Relaxed point defects in ScZrRhAg (P4/nmm)

Each is one defect in a periodic cell, named by the atoms that it adds and removes. Nearby atoms may have rearranged, and its site needn't be the most stable one. Unless it was free, the lattice is the bulk crystal's, which may come from another functional.

One interstitial He atom (Ag4HeRh4Sc4Zr4), relaxed in r2SCAN with the lattice free:
17
Lattice="5.44 -4.4273 -0.8972 -10.8777 -0.0017 1.7973 -25.8733 -0.0053 -2.2266" pbc="T T T"
Rh -14.426 -3.355 -2.076
Sc -24.59 -1.19 -1.878
Zr -11.766 -3.355 -1.673
Ag -21.691 -1.186 -1.493
Rh -19.883 -3.357 -1.124
He -28.427 -3.366 -1.009
Sc -30.029 -1.096 -0.98
Zr -17.228 -3.356 -0.741
Ag -4.186 -3.352 -0.715
Ag -27.132 -1.102 -0.593
Zr -14.073 -1.14 -0.447
Sc -1.238 -3.35 -0.306
Rh -11.413 -1.153 -0.04
Ag -9.556 -3.354 0.272
Zr -19.511 -1.143 0.452
Sc -6.712 -3.355 0.668
Rh -16.853 -1.128 0.86
